Relaxed structures from a DFT study of interstitial H near the interface of monoclinic ZrO2(001) on amorphous SiO2

They can include metastable forms and reference structures, such as a clean host or a free molecule. Learned potentials proposed many of the starting structures, and made any amorphous part.

A periodic cell (HO356Si78Zr100, charge -1), relaxed in HSE06:
535
Lattice="11.6852 11.6515 0 -11.4247 11.6515 0 0 0 26.6745" pbc="T T T"
O -0.956 1.848 0.141
O 0.542 4.12 0.091
O 2.89 8.709 0.125
O -3.533 8.899 0.123
O 8.012 8.929 0.133
O -8.068 11.416 0.108
O 3.483 11.424 0.105
O -0.819 13.501 0.148
O 0.673 15.779 0.094
O 3.024 20.364 0.128
O 1.188 6.8 0.248
O 1.312 18.464 0.23
O 6.354 15.844 0.345
O -5.203 15.827 0.356
O 0.595 9.381 0.527
O -8.633 13.948 0.543
O 2.924 13.956 0.532
O 0.725 21.04 0.53
O -1.82 5.353 0.567
O -3.906 11.939 0.649
O -1.684 16.999 0.591
Zr -5.79 11.493 0.676
Zr 5.748 11.507 0.695
O 7.639 11.935 0.653
O -6.09 7.096 0.822
O 5.466 7.08 0.827
Zr 3.544 6.827 1.019
Zr -1.47 9.084 1.008
Zr 3.676 18.484 1.015
Zr -1.343 20.741 1.004
Zr 0.797 2.256 1.274
Zr -3.731 4.529 1.276
Zr 0.934 13.913 1.279
Zr -3.604 16.178 1.284
Zr -2.228 12.457 1.444
Zr 9.319 12.457 1.436
Zr -6.649 14.866 1.436
Zr 4.907 14.879 1.423
Zr 0.137 5.639 1.627
Zr -9.119 10.189 1.589
Zr 2.433 10.191 1.581
Zr 0.273 17.296 1.629
Zr -4.687 8.06 1.7
Zr 6.865 8.059 1.699
O 3.664 4.927 1.796
O -10.214 11.979 1.815
O 1.341 11.983 1.815
O 8.513 14.375 1.841
O 3.799 16.586 1.798
O -5.637 9.826 1.908
O 5.905 9.816 1.901
O -3.035 14.375 1.856
O -0.819 7.426 2.046
O -0.687 19.08 2.046
O -1.359 10.797 2.432
O 10.193 10.799 2.426
O -5.92 13.123 2.395
O 5.631 13.132 2.384
O -3.76 6.228 2.488
O -3.628 17.876 2.502
O 0.912 3.822 2.583
O -8.243 8.456 2.61
O 3.308 8.456 2.605
O 1.045 15.477 2.587
O -2.857 8.742 2.748
O 8.696 8.741 2.725
O -0.638 1.766 2.779
O 1.739 6.33 2.835
O -7.66 11.055 2.822
O 3.897 11.063 2.809
O -0.504 13.419 2.789
O 1.874 17.983 2.836
O -5.062 15.7 2.876
O 6.49 15.704 2.864
O -1.136 5.181 3.269
O 1.257 9.835 3.294
O -3.225 12.231 3.318
O 8.327 12.237 3.311
O -7.86 14.535 3.27
O 3.688 14.536 3.26
O -1.002 16.831 3.276
O 1.387 21.483 3.299
O -5.616 7.665 3.528
O 5.944 7.668 3.534
Zr 2.655 4.665 3.746
Zr -11.199 11.671 3.699
Zr 0.357 11.672 3.705
Zr -4.208 13.982 3.748
Zr 7.342 13.984 3.736
Zr 2.785 16.317 3.75
Zr -1.85 18.699 3.744
Zr -1.974 7.048 3.755
Zr -6.668 9.446 3.79
Zr 4.883 9.446 3.783
Zr -2.81 10.407 4.129
Zr 8.738 10.402 4.113
Zr -7.416 12.726 4.06
Zr 4.132 12.731 4.055
Zr -0.606 3.4 4.197
Zr -5.183 5.756 4.206
Zr 1.791 8.02 4.162
Zr -0.478 15.056 4.208
Zr -5.052 17.406 4.216
Zr 1.926 19.669 4.17
O -9.467 12.459 4.441
O 2.086 12.455 4.45
O -2.619 3.079 4.541
O 4.368 5.445 4.505
O -4.829 10.126 4.497
O 6.715 10.142 4.475
O 4.5 17.087 4.517
O -0.227 7.627 4.605
O -2.487 14.717 4.571
O -0.095 19.27 4.6
O 1.31 3.688 5.14
O -3.281 6.006 5.146
O -0.932 10.672 5.075
O 10.621 10.664 5.065
O -5.522 13.006 5.067
O 6.025 13.008 5.056
O 1.437 15.341 5.147
O -7.886 8.341 5.195
O 3.664 8.345 5.189
O -3.145 17.652 5.174
O -0.294 1.493 5.375
O 2.101 6.137 5.442
O -2.503 8.466 5.413
O -7.114 10.82 5.387
O 4.432 10.824 5.378
O -0.164 13.146 5.392
O -4.743 15.474 5.439
O 6.806 15.474 5.426
O -2.392 20.12 5.355
O 2.235 17.785 5.453
O 1.374 9.071 5.943
O 8.349 11.416 5.941
O -7.799 13.729 5.94
O 3.749 13.741 5.933
O 1.507 20.714 5.948
O -0.974 4.447 5.989
O -3.201 11.426 5.961
O -0.846 16.099 6.005
O -5.549 6.668 6.085
O 5.997 6.657 6.088
Zr 1.614 1.761 6.332
Zr -5.21 11.063 6.344
Zr 6.342 11.067 6.329
Zr 1.741 13.417 6.343
Zr -3.005 4.109 6.393
Zr 3.962 6.422 6.421
Zr -0.606 8.702 6.394
Zr -2.874 15.758 6.42
Zr 4.096 18.067 6.432
Zr -0.493 20.362 6.359
Zr 10.105 12.093 6.74
Zr 0.779 5.122 6.823
Zr -3.794 7.424 6.827
Zr -8.423 9.743 6.786
Zr 3.134 9.753 6.778
Zr -1.445 12.095 6.754
Zr -6.062 14.439 6.756
Zr 5.484 14.445 6.751
Zr 0.911 16.77 6.841
Zr -3.663 19.078 6.823
O -4.762 9.216 7.144
O 6.763 9.204 7.106
O -9.386 11.55 7.061
O 2.165 11.556 7.08
O 4.398 4.582 7.165
O -2.348 13.94 7.21
O 9.194 13.94 7.164
O 4.552 16.243 7.192
O -0.135 6.929 7.275
O 0.005 18.588 7.279
O 1.656 3.407 7.748
O -0.602 10.391 7.672
O -5.177 12.731 7.691
O 6.373 12.736 7.677
O -0.462 22.04 7.659
O -2.921 5.73 7.8
O -7.526 8.038 7.803
O 4.02 8.05 7.795
O 1.785 15.056 7.756
O -2.783 17.376 7.862
O 0.123 1.313 7.992
O -6.711 10.611 7.97
O 4.84 10.617 7.961
O 0.251 12.965 8.009
O -4.326 15.32 8.049
O 7.227 15.319 8.032
O -1.996 19.943 7.95
O 2.479 5.978 8.071
O -2.108 8.269 8.085
O 2.616 17.61 8.085
O 2.012 9.398 8.533
O 9.016 11.781 8.52
O -2.532 11.767 8.57
O -7.111 14.127 8.576
O 4.436 14.122 8.573
O 2.165 21.053 8.552
O -0.313 4.766 8.656
O -4.839 7.106 8.72
O 6.723 7.12 8.72
O -0.198 16.407 8.675
Zr -10.44 11.235 8.921
Zr 1.103 11.228 8.932
Zr 8.125 13.562 8.941
Zr 3.35 4.264 9.011
Zr -5.841 8.893 8.992
Zr 5.724 8.904 8.979
Zr -3.422 13.589 8.982
Zr 3.485 15.914 9.046
Zr -1.239 6.583 9.125
Zr -1.11 18.278 9.083
Zr -6.678 12.275 9.311
Zr 4.875 12.276 9.311
Zr 0.166 2.942 9.417
Zr -2.115 9.944 9.39
Zr 9.476 9.925 9.356
Zr 0.301 14.602 9.436
Zr -4.393 5.27 9.477
Zr 2.507 7.647 9.482
Zr -4.262 16.941 9.535
Zr 2.638 19.275 9.509
O 7.454 9.662 9.725
O -8.689 11.946 9.68
O 2.865 11.917 9.698
O -4.103 9.615 9.777
O -1.827 2.471 9.92
O -6.289 16.607 9.879
O 5.29 16.583 9.921
O 0.532 7.186 9.959
O -1.691 14.13 9.992
O 0.679 18.782 9.958
O -0.231 10.235 10.228
O -0.075 21.952 10.207
O 2.033 3.24 10.346
O -4.785 12.538 10.285
O 6.767 12.534 10.273
O 2.163 14.88 10.347
O -2.529 5.428 10.425
O -7.087 7.826 10.43
O 4.433 7.837 10.414
O -1.647 19.772 10.489
O 0.499 1.044 10.623
O -6.365 10.328 10.558
O 5.196 10.326 10.55
O 0.613 12.655 10.608
O -4.011 15.008 10.584
O 7.549 14.984 10.574
O -2.398 17.147 10.613
O 2.855 5.663 10.663
O 3.024 17.313 10.698
O -1.781 7.97 10.805
O 2.12 8.937 11.14
O 9.05 11.084 11.14
O -7.074 13.294 11.097
O 4.497 13.29 11.098
O -2.53 11.025 11.186
O 2.266 20.503 11.159
O -0.218 3.938 11.29
O -0.048 15.588 11.348
O -4.722 17.854 11.516
Zr -2.266 3.672 11.636
O -4.783 6.202 11.585
Zr 7.143 10.581 11.623
Zr -9.07 12.884 11.574
Zr 2.479 12.883 11.573
Zr 4.729 5.994 11.655
Zr -4.452 10.553 11.66
Zr -2.079 15.356 11.721
Zr 4.883 17.631 11.688
Zr 0.158 19.941 11.725
Zr 0.111 8.331 11.761
Zr -5.251 13.908 11.809
Zr 6.314 13.889 11.822
Zr -7.697 9.531 11.924
Zr 3.878 9.564 11.925
Zr -0.73 11.633 11.879
Zr 10.849 11.642 11.877
Zr 1.563 4.648 12.065
Zr 1.67 16.326 12.16
O -8.569 11.213 12.322
O -3.986 8.852 12.447
O 7.644 8.906 12.416
O 3.056 11.246 12.377
Zr -3.081 7.125 12.472
O -6.402 15.567 12.505
Zr -2.95 18.795 12.458
O 1.472 6.945 12.601
O 5.201 15.534 12.553
O -0.478 9.919 12.739
O 1.547 18.503 12.698
O -0.326 21.587 12.709
O -1.789 13.218 12.845
O -1.051 18.828 12.791
O 2.567 2.932 12.904
O -4.231 12.344 12.923
O 7.393 12.359 12.913
O 9.831 13.332 12.871
O 2.753 14.55 12.864
O -7.566 7.783 13.036
O 4.006 7.796 13.037
O -2.131 5.007 13.134
O -6.108 10.627 13.136
O 5.505 10.619 13.122
O -3.786 14.745 13.089
O 7.81 14.763 13.084
O 0.814 12.264 13.212
O 3.297 5.462 13.313
O -0.978 7.134 13.257
O -10.79 12.23 13.3
O 3.499 17.106 13.322
O -1.599 15.996 13.534
Si 2.725 6.954 13.618
O -6.605 13.317 13.619
O 4.963 13.265 13.647
Si -7.392 14.817 13.572
Si 4.182 14.772 13.587
Si 2.86 18.57 13.646
O 0.469 4.84 13.675
Si -3.168 13.362 13.682
Si 8.43 13.39 13.688
Si -0.886 5.634 13.98
O 0.952 16.19 13.966
Si -6.397 11.767 14.246
O 1.587 9.876 14.312
Si 5.199 11.716 14.267
O 1.718 21.453 14.337
O -3.369 18.453 14.38
O -3.357 7.044 14.473
Si 0.82 11.341 14.524
Si -10.801 11.231 14.558
Si -0.413 15.598 14.577
H -0.336 14.142 14.716
O -7.727 11.368 15.021
O 2.296 7.461 15.098
O -0.677 11.068 15.127
O 3.946 11.191 15.105
O 4.076 15.186 15.104
O -7.445 15.253 15.084
O 2.526 19.072 15.148
O 10.825 10.868 15.156
O -3.244 13.314 15.308
O 8.338 13.361 15.314
O -5.329 11.895 15.442
O 6.299 11.887 15.428
O -1.054 5.388 15.579
Si 1.637 8.86 15.587
Si 1.88 20.474 15.635
O -2.476 9.189 15.744
O -2.151 20.403 15.654
O 1.634 11.998 15.783
Si -3 19.024 15.829
Si -3.182 7.723 15.91
O -10.047 11.885 15.869
O 0.111 8.737 16.095
Si -1.074 9.863 16.14
O -0.639 16.111 16.092
Si -0.911 21.278 16.157
Si -8.641 11.222 16.324
Si 2.929 11.191 16.339
Si -4.54 13.017 16.28
Si 7.042 13.027 16.279
O 0.409 20.329 16.265
O -5.415 14.377 16.52
O 6.123 14.358 16.532
Si -6.789 15.253 16.544
O 7.078 7.714 16.649
O -4.635 7.861 16.585
Si 4.728 15.208 16.564
O -8.843 9.64 16.661
O 2.542 9.643 16.691
O -2.205 18.023 16.832
O 4.807 5.161 16.907
O 4.874 16.774 16.918
Si -1.134 5.85 17.122
O -2.324 6.938 17.072
Si -0.993 17.083 17.299
O -7.904 14.624 17.518
O 3.628 14.563 17.55
O 0.292 6.481 17.57
O 10.198 10.231 17.608
O -1.151 10.473 17.619
O 3.519 11.927 17.637
O -8.006 11.979 17.589
O -4.203 12.376 17.724
O 7.388 12.384 17.721
O 0.285 17.991 17.709
O -6.887 7.691 17.751
O 4.78 7.713 17.758
Si -5.39 8.327 17.914
Si 6.305 8.287 17.919
O -5.171 9.919 18.007
O 6.527 9.883 17.955
Si 4.328 6.18 18.072
Si 4.365 17.803 18.064
O -1.408 4.702 18.277
O 2.79 17.7 18.342
O 2.75 6.096 18.355
Si -8.322 13.348 18.392
Si 3.198 13.299 18.439
O -1.327 16.206 18.643
O 1.537 1.733 18.742
Si 7.132 11.15 18.764
Si -4.46 11.152 18.779
O 1.634 13.332 18.823
Si 1.25 6.38 18.863
Si 1.324 18.002 18.935
Si 10.14 10.675 19.142
Si -1.39 10.732 19.18
O -4.843 7.719 19.327
O 5.15 5.675 19.369
O 6.809 7.721 19.368
O -3.001 10.809 19.424
O 10.991 12.027 19.365
O 5.172 17.322 19.376
O 8.561 10.861 19.488
O -0.619 12.087 19.6
Si -0.737 4.381 19.75
O 1.22 7.753 19.693
O 4.127 13.339 19.744
O -7.393 13.387 19.697
O 1.342 19.432 19.667
O 0.668 5.195 19.804
Si 0.396 1.456 19.855
O -5.53 11.505 19.939
O 6.009 11.47 19.88
O -0.425 2.828 20.031
O -0.712 9.534 20.042
Si 0.57 13.09 20.027
O 0.825 16.883 20
Si -0.541 16.005 20.057
O -0.6 21.191 20.075
Si -5.351 6.443 20.172
Si 6.288 6.445 20.208
O -4.109 5.458 20.41
O -0.141 14.483 20.367
O 1.88 10.117 20.534
O -9.702 10.156 20.507
O -3.888 17.127 20.497
Si 0.715 8.978 20.582
Si 0.842 20.645 20.577
Si 5.002 12.406 20.718
Si -6.574 12.454 20.718
O -1.695 4.823 20.986
O -10.258 12.595 21.208
O 1.399 12.536 21.319
O -1.49 16.465 21.285
Si -3.159 4.989 21.626
O -6.02 6.835 21.603
O 5.566 6.839 21.617
Si -9.335 11.301 21.608
O -7.737 11.649 21.556
O 3.897 11.557 21.587
O -5.599 13.405 21.577
O 5.989 13.371 21.552
Si 2.299 11.221 21.66
Si -3.006 16.649 21.764
O 0.54 8.543 22.138
O -6.143 15.89 22.118
O 5.405 15.869 22.088
O 0.702 20.205 22.135
O 7.919 15.225 22.209
O -3.643 15.23 22.295
Si 6.408 14.645 22.433
Si -5.157 14.657 22.473
Si 5.098 5.738 22.706
Si 5.229 17.368 22.688
O -3.183 6.163 22.771
O -3.074 17.836 22.884
O 1.843 10.591 23.102
O -9.799 10.686 23.059
O 3.595 5.865 23.224
O 3.735 17.505 23.224
Si 0.798 9.381 23.498
Si 0.911 21.075 23.482
O -5.474 5.867 23.963
O -5.369 14.109 23.986
O 6.192 14.118 23.957
O -5.385 17.541 24.014
O -0.515 21.579 24.028
Si -4.069 6.627 24.068
O -0.602 9.943 24.051
Si -3.983 18.297 24.155
O -4.324 8.201 24.318
O 7.191 8.221 24.366
O -1.206 12.363 24.441
O 10.352 12.359 24.431
O -0.203 2.996 24.516
O 1.724 4.712 24.454
O -0.071 14.653 24.52
O 1.839 16.392 24.459
O -3.132 10.441 24.551
O 8.396 10.465 24.555
Si 3.237 5.199 24.667
O 1.348 8.431 24.681
O -7.89 13.098 24.682
O 3.674 13.095 24.672
Si 3.363 16.849 24.666
O 1.492 20.155 24.677
O -0.746 5.521 24.853
Si -1.622 10.854 24.888
Si 9.915 10.855 24.878
O -0.656 17.162 24.866
Si -6.615 14.091 24.992
Si 4.95 14.092 24.974
O -7.264 15.56 25.025
O 4.286 15.555 25.015
Si 0.346 4.38 25.159
Si 0.463 16.042 25.163
Si -0.358 1.617 25.3
Si -4.16 9.462 25.349
Si -0.225 13.274 25.304
O -3.309 6.062 25.386
Si 7.373 9.495 25.371
O -3.227 17.73 25.479
O 1.272 12.715 25.742
O 3.464 6.23 25.834
O -5.482 10.277 25.766
O 6.048 10.306 25.777
O -10.287 12.713 25.75
O 3.601 17.878 25.833
Si -1.77 6.25 25.866
Si -1.66 17.899 25.893
O -1.326 7.763 26.095
Si -8.655 12.744 26.072
Si 2.903 12.75 26.062
O -1.213 19.413 26.101
Si 1.393 8.279 26.285
Si 1.526 19.949 26.278
O 5.383 13.51 26.439
O -1.497 10.843 26.506
O 10.054 10.843 26.495
O -6.18 13.499 26.452
